Relaxed structures from a DFT study of Hf on Sn's site in Zn2SnO4 (P4122)

They can include metastable forms and reference structures, such as a clean host or a free molecule. Learned potentials proposed many of the starting structures, and made any amorphous part.

A periodic cell (HfO64Sn15Zn32), relaxed in r2SCAN:
112
Lattice="6.133 6.133 -8.6148 6.133 -6.133 -8.6148 -6.133 6.133 -8.6148" pbc="T T T"
Zn 4.754 6.134 -23.698
O 6.07 4.565 -23.637
O 4.554 3.208 -21.625
O 4.564 6.076 -21.598
O 7.711 3.206 -21.458
Zn 6.132 4.761 -21.541
Zn 4.575 7.688 -20.461
O 2.929 4.565 -19.472
Sn 7.569 3.067 -19.388
O 6.196 4.567 -19.446
O 2.938 1.597 -19.305
O 6.195 1.566 -19.327
O 9.063 1.579 -19.301
O 2.928 7.712 -19.301
Zn 4.582 4.561 -18.306
O 1.561 0.037 -17.266
O 7.7 0.064 -17.283
O 1.568 2.934 -17.324
O 7.713 2.934 -17.318
O 1.565 6.187 -17.285
O 1.576 9.05 -17.318
O 4.569 0.037 -17.203
O 10.7 0.064 -17.183
Zn 0.002 1.391 -17.23
Hf 3.067 1.38 -17.235
Zn 6.13 1.386 -17.232
Sn 9.2 1.44 -17.233
O 4.567 6.187 -17.18
Sn 3.066 7.558 -17.232
O 4.563 2.937 -17.143
Zn 1.547 4.559 -16.162
Zn 1.548 10.68 -16.152
O 3.194 1.596 -15.162
O 9.335 1.578 -15.163
O 3.204 7.714 -15.164
Zn 4.754 0.002 -15.07
O -0.062 1.568 -15.136
O 6.061 1.565 -15.136
Sn -1.438 3.067 -15.077
Sn 4.693 3.078 -15.085
Zn -1.379 6.133 -15.077
Zn 4.755 6.137 -15.078
O -0.061 7.7 -15.13
Sn -1.438 9.197 -15.077
O 3.21 -1.569 -14.999
O 6.071 -1.563 -15.023
O 9.337 -1.576 -14.995
O -0.064 4.567 -15.018
O 3.202 4.564 -14.995
O 6.075 4.572 -15.021
Zn 1.559 1.562 -14.002
Zn 7.687 1.564 -14.005
Zn 1.559 7.689 -14.002
O 4.555 -2.926 -13.011
O 4.562 -0.057 -12.976
O -1.579 3.205 -13.007
O 4.557 3.209 -13.012
O -1.569 6.075 -12.975
O 4.566 6.079 -12.977
Sn 3.065 -1.436 -12.926
Zn 6.133 -1.371 -12.922
Sn 9.198 -1.432 -12.925
O 1.568 -0.058 -12.875
O 7.7 -0.054 -12.875
Sn 3.068 4.701 -12.926
Zn 0.001 4.762 -12.922
Zn 6.131 4.76 -12.926
O 1.569 6.076 -12.868
O 7.707 -2.923 -12.839
O 1.579 3.207 -12.84
O 7.71 3.208 -12.839
Zn 4.576 1.563 -11.848
Zn -1.559 7.695 -11.848
O 2.927 -1.575 -10.857
O -3.213 4.563 -10.852
O 2.929 4.556 -10.857
Sn 7.572 -3.055 -10.765
O 6.188 -1.563 -10.828
Zn 1.379 0 -10.773
Zn 7.51 0.001 -10.771
Sn 1.437 3.065 -10.771
Sn 7.566 3.064 -10.772
O 0.062 4.564 -10.827
O 6.191 4.565 -10.826
Zn 1.379 6.132 -10.768
O 6.204 -4.569 -10.715
O 0.061 1.566 -10.719
O 2.929 1.577 -10.687
O 6.192 1.565 -10.716
Zn 4.573 -1.556 -9.696
Zn -1.55 4.546 -9.7
Zn 4.573 4.576 -9.694
O 1.569 0.06 -8.672
O 1.577 2.929 -8.703
O 4.562 0.06 -8.563
Zn 0 1.37 -8.618
Sn 3.066 1.439 -8.617
Zn 6.133 1.369 -8.614
O 4.551 -3.2 -8.531
O -1.577 2.917 -8.533
O 4.557 2.928 -8.532
Zn 1.558 -1.555 -7.538
Zn 1.556 4.578 -7.54
O -0.06 1.568 -6.518
O 3.204 1.577 -6.548
Sn -1.434 3.066 -6.464
O 3.205 -1.575 -6.377
Zn 1.557 1.563 -5.388
Sn 3.067 -1.435 -4.31
O 1.568 -0.057 -4.259
Zn -1.555 1.562 -3.23
Zn 1.37 -0.002 -2.164

A periodic cell (HfO64Sn15Zn32, charge +2), relaxed in r2SCAN:
112
Lattice="6.133 6.133 -8.6148 6.133 -6.133 -8.6148 -6.133 6.133 -8.6148" pbc="T T T"
Zn 4.784 6.135 -23.721
O 4.562 3.213 -21.632
O 4.585 6.081 -21.624
Zn 6.143 4.759 -21.544
O 7.708 3.191 -21.44
Zn 4.573 7.677 -20.469
O 2.925 4.545 -19.486
O 6.199 4.57 -19.451
Sn 7.562 3.064 -19.387
O 2.918 1.621 -19.297
O 9.05 1.571 -19.291
O 2.93 7.705 -19.306
O 6.144 1.569 -19.237
Zn 4.596 4.641 -18.355
O 7.647 0.095 -17.256
O 1.49 2.954 -17.333
O 7.734 2.956 -17.309
O 1.565 6.175 -17.3
O 1.581 9.024 -17.325
O 10.748 0.095 -17.208
Sn 9.198 1.426 -17.231
Zn 6.246 1.564 -17.159
Hf 3.064 1.729 -17.231
O 4.565 6.174 -17.162
Sn 3.065 7.542 -17.23
O 4.639 2.955 -17.127
Zn 1.535 4.642 -16.106
Zn 1.605 10.489 -16.018
O 6.021 1.528 -15.155
O -0.015 1.569 -15.225
O 3.211 1.622 -15.166
O 9.346 1.571 -15.172
O 3.201 7.706 -15.155
O 6.011 -1.506 -15.083
Sn -1.431 3.064 -15.074
Zn 4.757 6.144 -15.064
Zn -1.377 6.15 -15.078
O -0.048 7.71 -15.133
Sn -1.435 9.203 -15.089
O 9.35 -1.56 -15.021
Zn 4.653 0.018 -14.995
Sn 4.722 3.094 -14.994
O 3.205 4.546 -14.979
O -0.07 4.571 -15.011
O 6.086 4.579 -15.002
O -0.042 10.703 -15.044
O 3.224 -1.6 -14.919
Zn 1.545 1.556 -13.971
Zn 7.701 1.554 -14.007
Zn 1.559 7.678 -13.992
O 4.59 -2.933 -12.983
Sn 9.216 -1.417 -12.957
Zn 6.134 -1.342 -12.962
O -1.579 3.19 -13.021
O 4.56 3.228 -12.956
O -1.581 6.062 -12.977
O 4.56 6.077 -12.962
O 7.705 -2.903 -12.889
Sn 3.078 -1.459 -12.866
O 1.579 -0.069 -12.87
O 4.552 -0.051 -12.947
O 7.704 -0.056 -12.886
O 7.673 3.199 -12.864
Sn 3.05 4.714 -12.896
Zn -0.012 4.757 -12.918
Zn 6.128 4.79 -12.885
O 1.569 3.213 -12.829
O 1.546 6.08 -12.839
Zn -1.548 7.687 -11.878
Zn 4.557 1.563 -11.816
Zn 4.563 7.688 -11.841
Sn 7.537 -3.041 -10.85
O -3.227 4.532 -10.928
O 2.918 -1.58 -10.823
O 6.176 -1.554 -10.846
Zn 1.373 0.016 -10.769
Zn 7.506 0.01 -10.783
Sn 1.43 3.069 -10.76
Sn 7.557 3.055 -10.785
O 0.039 4.57 -10.803
O 2.912 4.573 -10.83
O 6.251 4.626 -10.765
O 6.241 -4.607 -10.692
O 0.046 1.576 -10.711
O 2.916 1.581 -10.682
O 6.186 1.567 -10.718
Zn 1.346 6.136 -10.743
Zn -1.607 4.357 -9.828
Zn 4.569 -1.519 -9.69
Zn 4.583 4.574 -9.697
Zn 6.017 -4.568 -8.688
O 1.563 0.077 -8.672
O 1.569 2.936 -8.694
O 4.567 0.076 -8.559
Zn -0.003 1.375 -8.611
Zn 6.133 1.375 -8.619
Sn 3.067 1.451 -8.614
O -3.83 5.89 -8.595
O -2.307 5.891 -8.638
O 4.529 -3.177 -8.538
O -1.584 2.891 -8.522
O 4.562 2.938 -8.539
Zn 1.562 -1.519 -7.542
Zn 1.545 4.573 -7.537
O -0.054 1.568 -6.512
O 3.214 1.581 -6.547
O 3.212 -1.581 -6.409
Sn -1.427 3.055 -6.446
Zn 1.573 1.564 -5.413
Sn 3.052 -1.46 -4.367
O 1.578 -0.053 -4.285
Zn 1.477 0.018 -2.238

A periodic cell (HfO64Sn15Zn32, charge +2), relaxed in r2SCAN:
112
Lattice="6.133 6.133 -8.6148 6.133 -6.133 -8.6148 -6.133 6.133 -8.6148" pbc="T T T"
Zn 4.764 6.127 -23.692
O 6.052 4.553 -23.616
O 4.533 3.211 -21.619
O 4.568 6.089 -21.618
Zn 6.123 4.747 -21.533
O 7.7 3.202 -21.431
O 2.93 4.624 -19.552
Sn 7.567 3.06 -19.367
O 6.192 4.566 -19.432
O 2.935 1.54 -19.266
O 6.15 1.584 -19.251
O 9.063 1.568 -19.292
O 2.934 7.73 -19.31
Zn 4.553 4.802 -18.454
O 7.679 2.892 -17.302
O 1.577 6.236 -17.293
O 1.569 9.073 -17.329
O 10.663 0.01 -17.174
Hf 3.065 1.112 -17.232
Zn 6.211 1.248 -17.219
Sn 9.199 1.422 -17.231
O 2.303 3.213 -17.227
O 3.826 3.214 -17.234
O 4.552 6.235 -17.169
Sn 3.065 7.62 -17.23
Zn 7.673 4.56 -16.161
Zn 1.525 10.6 -16.083
Zn 1.575 4.803 -16.008
O 3.198 1.539 -15.197
O -0.019 1.586 -15.212
O 5.99 1.615 -15.24
O 9.335 1.568 -15.169
O 3.196 7.73 -15.151
Sn -1.436 3.061 -15.095
O 5.995 4.523 -15.101
Zn -1.392 6.132 -15.081
Zn 4.747 6.157 -15.057
O -0.055 7.688 -15.125
Sn -1.445 9.173 -15.073
O 3.213 -1.555 -14.983
O 6.081 -1.567 -15.011
Zn 4.794 -0.013 -14.992
Sn 4.585 3.076 -15.028
O -0.062 4.566 -15.029
O 3.2 4.624 -14.911
Zn 1.539 1.558 -13.976
Zn 7.665 1.577 -14.038
Zn 1.553 7.7 -13.987
O 4.571 -2.925 -12.982
Sn 9.181 -1.398 -12.998
O -1.571 3.203 -13.031
O 4.543 3.198 -12.989
Zn 6.133 4.723 -12.96
O -1.567 6.066 -12.977
O 7.721 -2.934 -12.858
Sn 3.062 -1.447 -12.902
Zn 6.13 -1.41 -12.886
O 1.565 -0.067 -12.87
O 4.575 -0.074 -12.943
O 7.661 -0.046 -12.919
O 7.693 3.208 -12.864
Zn 0.007 4.747 -12.928
Sn 3.084 4.735 -12.851
O 4.603 6.088 -12.929
O 1.599 3.211 -12.842
O 1.563 6.088 -12.844
Zn -1.555 1.568 -11.86
Zn -1.541 7.69 -11.871
Zn 4.572 1.551 -11.821
O -3.216 4.578 -10.864
Sn 7.68 -3.059 -10.819
O 2.931 -1.591 -10.835
Zn 1.389 -0.001 -10.766
Zn 7.516 0.023 -10.791
Sn 1.441 3.038 -10.773
Sn 7.562 3.069 -10.784
O 2.923 4.542 -10.819
O 0.078 4.552 -10.846
O 6.182 4.566 -10.837
Zn 1.367 6.127 -10.77
O 6.268 -1.612 -10.746
O 0.052 1.554 -10.721
O 2.928 1.554 -10.685
O 6.199 1.563 -10.722
O 6.275 -4.518 -10.607
Zn -1.528 4.466 -9.763
Zn 4.589 -1.572 -9.686
Zn 4.574 4.523 -9.686
O 1.559 0.041 -8.666
O 1.569 2.897 -8.704
O 1.601 6.143 -8.673
Zn 6.052 -4.883 -8.628
O 4.571 0.041 -8.565
Zn 0.01 1.38 -8.609
Sn 3.066 1.411 -8.615
Zn 6.12 1.381 -8.623
O -4.64 6.113 -8.632
O -1.496 6.113 -8.603
O 4.584 -3.24 -8.545
O -1.571 2.939 -8.518
O 4.561 2.898 -8.528
Zn 1.556 4.522 -7.547
O -0.067 1.564 -6.509
O 3.203 1.555 -6.546
O 3.199 -1.592 -6.398
Sn -1.432 3.068 -6.447
O 3.207 4.542 -6.414
Zn 1.56 1.552 -5.41
Sn 3.069 -1.445 -4.331
O 1.555 -0.074 -4.289
Zn -1.533 1.577 -3.193
Zn 1.337 -0.014 -2.238

A periodic cell (HfO160Sn39Zn80), relaxed in r2SCAN:
280
Lattice="6.133 12.266 -8.6148 6.133 12.266 8.6148 12.266 -6.133 -8.6148" pbc="T T T"
Zn 17.023 6.133 -15.075
O 18.341 7.7 -15.128
O 16.816 3.206 -13.004
O 16.831 6.072 -12.975
O 16.819 9.34 -13.006
Sn 15.329 4.701 -12.922
O 13.831 6.074 -12.868
Zn 18.398 10.891 -12.92
O 13.847 9.334 -12.84
O 19.974 9.339 -12.835
Zn 16.844 7.692 -11.85
O 15.191 4.557 -10.852
O 15.192 10.687 -10.852
Zn 13.645 0.001 -10.767
Sn 13.698 3.066 -10.769
O 12.324 4.567 -10.822
Zn 13.643 6.132 -10.768
Sn 13.703 9.194 -10.771
Sn 19.83 9.199 -10.767
O 12.332 10.693 -10.829
O 18.457 10.7 -10.819
Zn 19.775 12.266 -10.767
O 12.324 1.568 -10.715
O 15.195 1.581 -10.686
O 12.325 7.698 -10.713
O 15.197 7.709 -10.686
O 18.457 7.699 -10.713
O 18.457 13.833 -10.714
O 21.329 13.845 -10.685
Zn 10.704 4.575 -9.696
Zn 16.837 4.579 -9.695
Zn 10.724 10.672 -9.702
Zn 16.837 10.711 -9.694
O 13.832 0.065 -8.667
O 13.844 2.928 -8.699
O 13.834 6.193 -8.668
O 7.712 9.051 -8.699
O 13.844 9.059 -8.701
O 13.824 12.33 -8.668
O 19.965 12.328 -8.667
O 19.977 15.192 -8.699
Zn 12.274 -4.743 -8.608
O 10.7 0.061 -8.561
Zn 12.267 1.378 -8.614
Sn 15.334 1.434 -8.615
O 10.701 6.189 -8.559
O 16.834 6.194 -8.56
Zn 12.269 7.506 -8.613
Zn 18.399 7.51 -8.613
Sn 9.201 7.56 -8.614
Sn 15.334 7.567 -8.615
O 7.699 12.297 -8.643
O 10.697 12.293 -8.587
O 16.83 12.326 -8.56
Zn 18.397 13.643 -8.614
Zn 12.254 13.651 -8.619
Sn 15.331 13.699 -8.614
Sn 21.467 13.701 -8.616
O 10.686 2.93 -8.531
O 10.69 9.051 -8.528
O 16.82 9.063 -8.53
O 16.819 15.196 -8.532
Zn 13.816 -1.568 -7.553
Zn 7.688 4.569 -7.543
Zn 13.823 4.573 -7.542
Zn 7.674 10.677 -7.531
Zn 13.819 10.709 -7.545
Zn 19.954 10.707 -7.541
Zn 19.953 16.84 -7.542
O 9.341 -4.555 -6.546
Sn 10.833 -3.064 -6.46
Zn 10.889 0 -6.46
O 9.339 1.579 -6.545
O 12.206 1.568 -6.513
O 15.474 1.582 -6.544
Sn 10.833 3.068 -6.462
Zn 10.889 6.131 -6.459
Zn 17.023 6.134 -6.459
O 6.074 7.701 -6.513
O 9.339 7.711 -6.544
O 12.206 7.699 -6.513
O 15.473 7.71 -6.544
O 18.34 7.701 -6.512
Sn 4.696 9.198 -6.459
Sn 10.832 9.199 -6.459
Sn 16.966 9.201 -6.46
Zn 10.888 12.263 -6.455
Zn 17.02 12.265 -6.46
O 12.192 13.826 -6.521
O 15.469 13.844 -6.544
O 18.338 13.833 -6.513
O 21.604 13.843 -6.544
O 9.324 13.855 -6.55
Sn 10.824 15.339 -6.47
Sn 16.964 15.333 -6.463
Zn 17.021 18.398 -6.46
O 9.335 -1.578 -6.378
O 12.206 -1.565 -6.404
O 9.335 4.555 -6.379
O 12.208 4.567 -6.406
O 15.47 4.558 -6.378
O 6.069 10.696 -6.398
O 9.338 10.691 -6.382
O 12.206 10.699 -6.407
O 15.467 10.686 -6.379
O 18.339 10.7 -6.406
O 12.207 16.833 -6.403
O 15.468 16.821 -6.379
O 18.339 16.832 -6.407
O 21.601 16.821 -6.378
Zn 7.694 1.554 -5.388
Zn 13.827 1.555 -5.388
Zn 7.693 7.686 -5.386
Zn 13.828 7.687 -5.387
Zn 7.695 13.825 -5.38
Zn 13.82 13.819 -5.391
Zn 19.958 13.821 -5.386
Zn 19.961 19.953 -5.39
O 10.698 -0.06 -4.359
O 4.557 3.208 -4.394
O 10.687 3.207 -4.392
O 16.822 3.208 -4.391
O 4.567 6.074 -4.362
O 10.698 6.071 -4.36
O 16.835 6.072 -4.358
O 10.685 9.338 -4.391
O 16.819 9.338 -4.39
O 10.698 12.205 -4.361
O 16.83 12.204 -4.361
O 10.686 15.475 -4.395
O 16.819 15.473 -4.393
O 10.697 18.339 -4.358
O 16.831 18.337 -4.36
Zn 6.135 -1.379 -4.31
Sn 9.198 -1.433 -4.308
O 7.699 -0.06 -4.253
O 13.83 -0.057 -4.25
Sn 9.196 4.698 -4.308
Sn 15.332 4.7 -4.307
Zn 6.132 4.756 -4.306
Zn 12.266 4.756 -4.307
O 7.698 6.073 -4.253
O 13.833 6.073 -4.253
Sn 9.197 10.831 -4.31
Sn 15.329 10.832 -4.309
Zn 6.129 10.889 -4.302
Zn 12.264 10.887 -4.305
Zn 18.399 10.889 -4.306
O 7.696 12.205 -4.252
O 13.829 12.205 -4.255
O 19.966 12.207 -4.253
Sn 9.195 16.966 -4.308
Zn 12.262 17.021 -4.307
Sn 15.329 16.965 -4.308
Zn 18.398 17.022 -4.307
O 13.83 18.339 -4.252
O 7.711 3.201 -4.225
O 13.845 3.204 -4.223
O 7.711 9.337 -4.224
O 13.842 9.336 -4.224
O 19.977 9.339 -4.218
O 13.842 15.467 -4.226
O 19.976 15.47 -4.224
Zn 4.574 1.562 -3.241
Zn 10.709 1.561 -3.234
Zn 4.576 7.691 -3.232
Zn 10.71 7.69 -3.233
Zn 16.849 7.692 -3.231
Zn 10.708 13.829 -3.238
Zn 16.842 13.825 -3.236
Zn 10.71 19.96 -3.234
Zn 16.844 19.956 -3.235
Zn 7.508 -0.001 -2.153
Sn 7.564 3.065 -2.156
Sn 13.699 3.066 -2.154
O 2.932 4.559 -2.235
O 6.192 4.566 -2.208
O 9.058 4.554 -2.237
O 12.325 4.567 -2.207
O 15.193 4.556 -2.236
Zn 7.509 6.132 -2.152
Zn 13.644 6.133 -2.153
Sn 7.566 9.198 -2.154
Sn 13.699 9.197 -2.154
O 6.192 10.699 -2.205
O 9.059 10.689 -2.239
O 12.324 10.698 -2.207
O 15.191 10.689 -2.238
O 18.458 10.701 -2.21
Zn 7.509 12.266 -2.152
Zn 13.642 12.266 -2.154
Sn 13.697 15.33 -2.156
O 9.057 16.822 -2.237
O 12.324 16.831 -2.207
O 15.19 16.819 -2.238
Zn 13.641 18.397 -2.154
Sn 13.701 21.463 -2.154
O 2.946 1.592 -2.065
O 6.189 1.564 -2.1
O 9.061 1.578 -2.07
O 6.192 7.7 -2.099
O 9.062 7.711 -2.071
O 12.325 7.698 -2.099
O 15.198 7.712 -2.072
O 18.471 7.693 -2.093
Sn 19.84 9.204 -2.143
O 9.061 13.844 -2.072
O 12.322 13.831 -2.101
O 15.194 13.843 -2.072
O 12.325 19.965 -2.098
O 15.197 19.976 -2.069
Zn 4.582 4.567 -1.06
Zn 10.704 4.579 -1.081
Zn 16.84 4.581 -1.077
Zn 10.704 10.711 -1.08
Zn 16.839 10.713 -1.082
Zn 10.703 16.845 -1.081
O 1.58 2.928 -0.084
O 7.71 2.926 -0.085
O 7.7 6.195 -0.052
O 13.834 6.194 -0.054
O 7.713 9.06 -0.085
O 13.845 9.059 -0.085
O 7.7 12.327 -0.052
O 13.832 12.326 -0.054
O 7.711 15.192 -0.083
O 13.843 15.19 -0.086
O 13.832 18.456 -0.053
Hf 3.067 1.369 -0.001
Zn 6.133 7.512 0.002
Zn 12.267 7.51 0.001
Sn 9.202 7.567 -0.001
Sn 15.335 7.567 -0.002
Zn 12.265 13.643 0
Sn 9.2 13.7 -0.001
Sn 15.333 13.699 -0.001
Zn 12.266 19.775 0.002
O 4.551 2.929 0.087
O 4.569 6.198 0.057
O 10.701 6.194 0.054
O 16.84 6.198 0.054
O 4.555 9.065 0.084
O 10.688 9.063 0.085
O 16.819 9.065 0.083
O 10.699 12.326 0.053
O 10.687 15.196 0.083
O 10.7 18.46 0.054
O 10.688 21.33 0.086
Zn 7.685 4.573 1.073
Zn 7.689 10.706 1.073
Zn 13.821 10.707 1.072
O 6.074 7.703 2.102
O 9.34 7.711 2.07
O 12.206 7.699 2.101
O 9.339 13.843 2.071
O 12.205 13.833 2.1
O 3.2 4.559 2.237
Zn 4.756 6.136 2.156
Sn 4.701 9.203 2.153
Sn 10.833 9.2 2.154
O 6.076 10.701 2.208
O 9.336 10.687 2.239
O 12.206 10.699 2.208
Zn 10.888 12.266 2.153
Sn 10.832 15.334 2.152
O 9.336 16.821 2.237
O 12.207 16.832 2.207
Zn 10.889 18.398 2.154
Zn 7.695 7.686 3.227
Zn 7.694 13.825 3.232
O 10.687 9.338 4.224
Sn 9.199 10.831 4.31
Zn 6.134 10.887 4.307
O 10.701 12.203 4.254
Sn 9.2 16.966 4.309
O 7.713 9.335 4.393
O 7.7 12.206 4.364
O 6.193 10.697 6.409
O 9.059 10.691 6.384
Zn 7.507 12.262 6.459

A periodic cell (HfO64Sn15Zn32, charge +2), relaxed in HSE06:
112
Lattice="6.133 6.133 -8.6148 6.133 -6.133 -8.6148 -6.133 6.133 -8.6148" pbc="T T T"
Zn 4.78 6.136 -23.718
O 4.552 3.211 -21.643
O 4.577 6.066 -21.617
Zn 6.142 4.75 -21.545
O 7.717 3.187 -21.43
Zn 4.579 7.673 -20.472
O 2.929 4.537 -19.495
Sn 7.566 3.064 -19.385
O 6.214 4.564 -19.448
O 2.913 1.627 -19.298
O 9.051 1.582 -19.28
O 2.933 7.715 -19.296
O 6.158 1.579 -19.244
Zn 4.603 4.652 -18.36
O 7.655 0.112 -17.254
O 1.492 2.958 -17.344
O 7.745 2.964 -17.315
O 1.569 6.189 -17.295
O 1.591 9.023 -17.336
O 10.741 0.112 -17.208
Sn 9.198 1.433 -17.231
Zn 6.261 1.588 -17.154
Hf 3.065 1.724 -17.232
O 4.561 6.189 -17.167
Sn 3.065 7.543 -17.231
O 4.638 2.959 -17.117
Zn 1.527 4.652 -16.102
Zn 1.602 10.48 -16.015
O 6.008 1.538 -15.154
O -0.028 1.579 -15.217
O 3.217 1.628 -15.165
O 9.345 1.582 -15.182
O 3.197 7.714 -15.166
O 5.995 -1.515 -15.078
Sn -1.436 3.064 -15.076
Zn -1.385 6.149 -15.078
Zn 4.749 6.141 -15.064
O -0.065 7.718 -15.13
Sn -1.441 9.204 -15.088
O 9.346 -1.568 -15.008
Zn 4.648 0.02 -14.974
Sn 4.716 3.098 -14.99
O 3.201 4.537 -14.966
O -0.084 4.564 -15.014
O 6.073 4.569 -15.005
O -0.056 10.694 -15.048
O 3.218 -1.615 -14.907
Zn 7.698 1.546 -14.005
Zn 1.544 1.554 -13.967
Zn 1.551 7.673 -13.99
O 4.576 -2.939 -12.989
Zn 6.133 -1.356 -12.957
Sn 9.214 -1.425 -12.953
O -1.587 3.187 -13.032
O 4.553 3.225 -12.962
O -1.586 6.051 -12.974
O 4.554 6.061 -12.958
O 7.71 -2.908 -12.885
Sn 3.076 -1.462 -12.867
O 1.583 -0.082 -12.873
O 4.547 -0.066 -12.937
O 7.709 -0.072 -12.889
O 7.687 3.194 -12.858
Zn -0.012 4.75 -12.917
Sn 3.049 4.708 -12.894
Zn 6.13 4.777 -12.89
O 1.578 3.211 -12.819
O 1.553 6.066 -12.845
Zn -1.546 7.687 -11.88
Zn 4.563 1.559 -11.81
Zn 4.565 7.679 -11.842
Sn 7.547 -3.036 -10.857
O -3.221 4.518 -10.94
O 2.919 -1.591 -10.835
O 6.19 -1.564 -10.842
Zn 1.382 0.016 -10.769
Zn 7.514 0.008 -10.783
Sn 1.439 3.071 -10.758
Sn 7.566 3.056 -10.788
O 0.053 4.561 -10.799
O 2.916 4.565 -10.838
O 6.267 4.617 -10.769
O 6.255 -4.595 -10.693
O 0.062 1.585 -10.717
O 2.918 1.591 -10.671
O 6.204 1.575 -10.722
Zn 1.35 6.137 -10.744
Zn -1.605 4.347 -9.831
Zn 4.57 -1.507 -9.694
Zn 4.594 4.584 -9.697
Zn 6.002 -4.545 -8.693
O 1.57 0.092 -8.669
O 1.579 2.944 -8.702
O 4.56 0.093 -8.563
Zn -0.001 1.388 -8.612
Zn 6.131 1.388 -8.62
Sn 3.065 1.458 -8.616
O -3.809 5.882 -8.598
O -2.326 5.882 -8.634
O 4.518 -3.169 -8.532
O -1.594 2.89 -8.511
O 4.551 2.944 -8.53
Zn 1.56 -1.507 -7.539
Zn 1.536 4.584 -7.536
O 3.212 1.591 -6.561
O -0.074 1.575 -6.51
O 3.211 -1.591 -6.397
Sn -1.436 3.056 -6.444
Zn 1.567 1.559 -5.422
Sn 3.054 -1.462 -4.365
O 1.583 -0.066 -4.295
Zn 1.482 0.02 -2.258

A periodic cell (HfO64Sn15Zn32), relaxed in HSE06:
112
Lattice="6.133 6.133 -8.6148 6.133 -6.133 -8.6148 -6.133 6.133 -8.6148" pbc="T T T"
Zn 4.747 6.134 -23.695
O 4.544 3.206 -21.634
O 4.558 6.062 -21.592
Zn 6.129 4.75 -21.536
O 7.718 3.202 -21.448
O 2.931 4.556 -19.48
Sn 7.576 3.068 -19.388
O 6.208 4.561 -19.437
O 2.938 1.602 -19.304
O 6.205 1.575 -19.336
O 9.065 1.589 -19.292
O 2.932 7.722 -19.292
Zn 4.585 4.572 -18.299
O 1.557 0.039 -17.263
O 7.706 0.079 -17.283
O 1.57 2.942 -17.332
O 7.72 2.935 -17.327
O 1.571 6.207 -17.284
O 1.584 9.056 -17.325
O 4.575 0.039 -17.204
O 10.693 0.079 -17.182
Hf 3.066 1.379 -17.234
Zn 6.133 1.396 -17.234
Sn 9.2 1.447 -17.232
O 4.561 6.207 -17.18
Sn 3.066 7.569 -17.232
O 4.561 2.942 -17.133
Zn 1.547 4.572 -16.165
Zn 1.535 10.68 -16.144
O 3.195 1.599 -15.162
O 9.333 1.588 -15.172
O 3.2 7.722 -15.173
Zn 4.756 0 -15.066
O -0.073 1.575 -15.128
O 6.05 1.572 -15.133
Sn -1.444 3.068 -15.078
Sn 4.689 3.077 -15.082
Zn -1.387 6.132 -15.079
Zn 4.748 6.136 -15.076
O -0.077 7.707 -15.127
Sn -1.449 9.198 -15.077
O 3.205 -1.577 -14.988
O 9.332 -1.583 -14.985
O -0.076 4.561 -15.027
O 3.2 4.555 -14.985
O 6.063 4.565 -15.023
O -0.082 10.689 -15.02
Zn 1.556 1.557 -13.993
Zn 7.684 1.556 -14.005
Zn 1.552 7.686 -14.002
O 4.546 -2.931 -13.019
O 4.558 -0.074 -12.974
O -1.587 3.202 -13.017
O 4.551 3.207 -13.019
O -1.573 6.059 -12.975
O 4.561 6.064 -12.972
Sn 3.065 -1.443 -12.925
Zn 6.133 -1.384 -12.925
Sn 9.197 -1.438 -12.925
O 1.572 -0.075 -12.875
O 7.704 -0.069 -12.878
Zn 0.002 4.75 -12.928
Sn 3.068 4.695 -12.925
Zn 6.131 4.747 -12.926
O 1.574 6.062 -12.873
O 7.713 -2.925 -12.832
O 1.588 3.205 -12.831
O 7.719 3.202 -12.831
Zn 4.58 1.558 -11.853
Zn -1.557 7.691 -11.857
Zn -1.553 1.553 -11.848
O 2.931 -1.583 -10.866
O -3.206 4.555 -10.862
O 2.933 4.55 -10.865
Sn 7.576 -3.055 -10.769
O 6.202 -1.568 -10.828
Zn 1.386 -0.001 -10.771
Zn 7.518 0.003 -10.773
Sn 1.448 3.065 -10.772
Sn 7.575 3.066 -10.771
O 0.081 4.556 -10.83
O 6.205 4.557 -10.823
Zn 1.385 6.134 -10.77
O 6.215 -4.561 -10.718
O 0.076 1.574 -10.723
O 2.933 1.585 -10.678
O 6.206 1.574 -10.724
Zn 4.579 -1.551 -9.695
Zn -1.537 4.546 -9.707
Zn 4.58 4.583 -9.691
O 1.574 0.075 -8.668
O 1.585 2.934 -8.712
Zn 6.132 -4.734 -8.615
O 4.558 0.075 -8.567
Zn 0 1.383 -8.617
Sn 3.066 1.445 -8.617
Zn 6.132 1.383 -8.617
O 4.545 -3.197 -8.524
O -1.585 2.923 -8.525
O 4.547 2.933 -8.523
Zn 1.553 -1.552 -7.541
Zn 1.552 4.583 -7.543
O 3.199 1.585 -6.557
O -0.074 1.575 -6.512
Sn -1.443 3.067 -6.464
O 3.201 -1.584 -6.369
O -0.074 4.559 -6.414
Zn 1.552 1.558 -5.382
Sn 3.066 -1.442 -4.311
O 1.573 -0.074 -4.261
Zn -1.553 1.556 -3.231
Zn 1.372 -0.002 -2.167
